Relaxed structures from a DFT study of Mn substituting for Sc at the Σ5 (210)[001] symmetric tilt grain boundary in L12 Al3Sc

They can include metastable forms and reference structures, such as a clean host or a free molecule. Learned potentials proposed many of the starting structures, and made any amorphous part.

A bicrystal and its third vector (Al126MnSc41, net moment 3.5 μB), relaxed in r2SCAN:
168
Lattice="12.2598 0 0 0 9.1379 -0.0052 0 -0.015 26.3628" pbc="T T T"
Al 2.043 1.535 0.21
Al 6.129 1.537 0.212
Al 10.216 1.535 0.21
Sc -0.001 8.481 0.868
Sc 4.089 8.478 0.864
Sc 8.169 8.478 0.864
Al 2.045 4.007 1.26
Al 6.129 4.008 1.263
Al 10.213 4.008 1.26
Al -0.001 2.272 1.919
Al 4.086 2.27 1.924
Al 8.172 2.27 1.924
Al 2.045 6.929 2.248
Al 10.213 6.929 2.248
Al 6.129 6.927 2.254
Al 2.045 0.465 2.855
Al 6.129 0.462 2.861
Al 10.214 0.465 2.855
Sc -0.001 5.03 2.96
Sc 4.089 5.028 2.965
Sc 8.169 5.028 2.965
Al -0.001 7.799 3.817
Al 4.087 7.797 3.825
Al 8.171 7.797 3.825
Al 2.045 3.204 3.874
Al 6.129 3.205 3.882
Al 10.214 3.204 3.874
Sc -0.001 1.393 4.732
Sc 4.082 1.389 4.744
Sc 8.177 1.389 4.744
Al 2.048 5.932 4.799
Al 6.129 5.926 4.81
Al 10.21 5.932 4.799
Al 2.041 8.692 5.641
Al 6.129 8.692 5.639
Al 10.218 8.692 5.641
Al -0.001 4.12 5.686
Al 4.09 4.121 5.701
Al 8.168 4.121 5.701
Al 2.04 2.29 6.593
Al 6.129 2.298 6.597
Al 10.219 2.29 6.593
Sc -0.001 6.859 6.563
Sc 4.086 6.863 6.598
Sc 8.173 6.863 6.598
Al -0.001 0.465 7.485
Al 4.078 0.466 7.491
Al 8.181 0.466 7.491
Al 2.039 5.045 7.541
Al 10.22 5.045 7.541
Al 6.129 5.033 7.563
Sc -0.001 3.222 8.418
Al 2.017 7.806 8.384
Al 6.129 7.785 8.38
Al 10.242 7.806 8.384
Sc 4.068 3.2 8.457
Sc 8.191 3.2 8.457
Al 2.011 1.362 9.299
Al 6.129 1.383 9.305
Al 10.248 1.362 9.299
Al -0.001 5.981 9.35
Al 4.049 5.932 9.376
Al 8.21 5.932 9.376
Mn -0.001 8.734 10.005
Sc 4.106 8.682 10.216
Sc 8.152 8.682 10.216
Al 2.014 4.139 10.318
Al 6.129 4.094 10.334
Al 10.244 4.139 10.318
Al 6.129 6.752 10.927
Al 1.949 6.883 10.936
Al 10.31 6.883 10.936
Al -0.001 2.237 11.185
Al 4.046 2.269 11.257
Al 8.212 2.269 11.257
Al 1.909 0.43 11.831
Al 10.349 0.43 11.831
Al 6.129 0.579 11.919
Sc -0.001 5.198 12.329
Sc 4.04 5.195 12.286
Sc 8.219 5.195 12.286
Al 2 2.952 12.941
Al 10.259 2.953 12.941
Al 6.129 3.037 12.966
Al 2.046 7.564 13.445
Al 6.129 7.612 13.373
Al 10.213 7.564 13.445
Sc 4.047 0.667 14.012
Sc 8.212 0.667 14.012
Sc -0.001 0.64 14.078
Al 2.044 5.072 14.443
Al 6.129 5.146 14.407
Al 10.215 5.072 14.443
Al -0.001 6.829 15.113
Al 4.082 6.853 15.093
Al 8.177 6.853 15.093
Al 2.042 2.207 15.425
Al 6.129 2.178 15.413
Al 10.217 2.207 15.425
Al 2.046 8.664 16.047
Al 6.129 8.658 16.016
Al 10.212 8.664 16.047
Sc 4.101 4.094 16.137
Sc 8.158 4.094 16.137
Sc -0.001 4.09 16.155
Al -0.001 1.327 17.011
Al 4.085 1.322 16.992
Al 8.174 1.322 16.992
Al 6.129 5.92 17.05
Al 2.047 5.919 17.051
Al 10.211 5.919 17.051
Sc -0.001 7.731 17.918
Sc 4.09 7.731 17.915
Sc 8.169 7.731 17.915
Al 2.047 3.193 17.985
Al 6.129 3.188 17.975
Al 10.211 3.193 17.986
Al 2.044 0.432 18.819
Al 6.129 0.432 18.81
Al 10.214 0.432 18.819
Al -0.001 5.004 18.878
Al 4.088 5.003 18.87
Al 8.17 5.003 18.87
Sc -0.001 2.261 19.771
Sc 4.089 2.259 19.767
Sc 8.17 2.259 19.767
Al 2.044 6.827 19.77
Al 6.129 6.83 19.769
Al 10.215 6.827 19.77
Al 2.044 4.088 20.724
Al 6.129 4.088 20.721
Al 10.215 4.088 20.724
Al -0.001 8.656 20.668
Al 4.087 8.655 20.665
Al 8.172 8.655 20.665
Al 2.043 1.327 21.556
Al 6.129 1.327 21.555
Al 10.216 1.327 21.556
Sc -0.001 5.927 21.627
Sc 4.087 5.926 21.625
Sc 8.172 5.926 21.625
Al -0.001 3.195 22.539
Al 4.086 3.194 22.537
Al 8.172 3.194 22.537
Al 2.043 7.74 22.485
Al 6.129 7.74 22.483
Al 10.216 7.74 22.485
Sc -0.001 0.426 23.4
Sc 4.085 0.426 23.397
Sc 8.173 0.426 23.397
Al 2.043 4.998 23.505
Al 6.129 4.999 23.504
Al 10.215 4.998 23.505
Al 2.044 2.324 24.111
Al 6.129 2.323 24.111
Al 10.215 2.324 24.111
Al -0.001 6.807 24.441
Al 4.086 6.808 24.439
Al 8.172 6.808 24.439
Al 2.043 8.546 25.102
Al 6.129 8.55 25.1
Al 10.216 8.546 25.102
Sc -0.001 3.872 25.495
Sc 4.088 3.876 25.494
Sc 8.171 3.876 25.494
Al 2.044 6.073 26.151
Al 6.129 6.075 26.154
Al 10.215 6.073 26.151
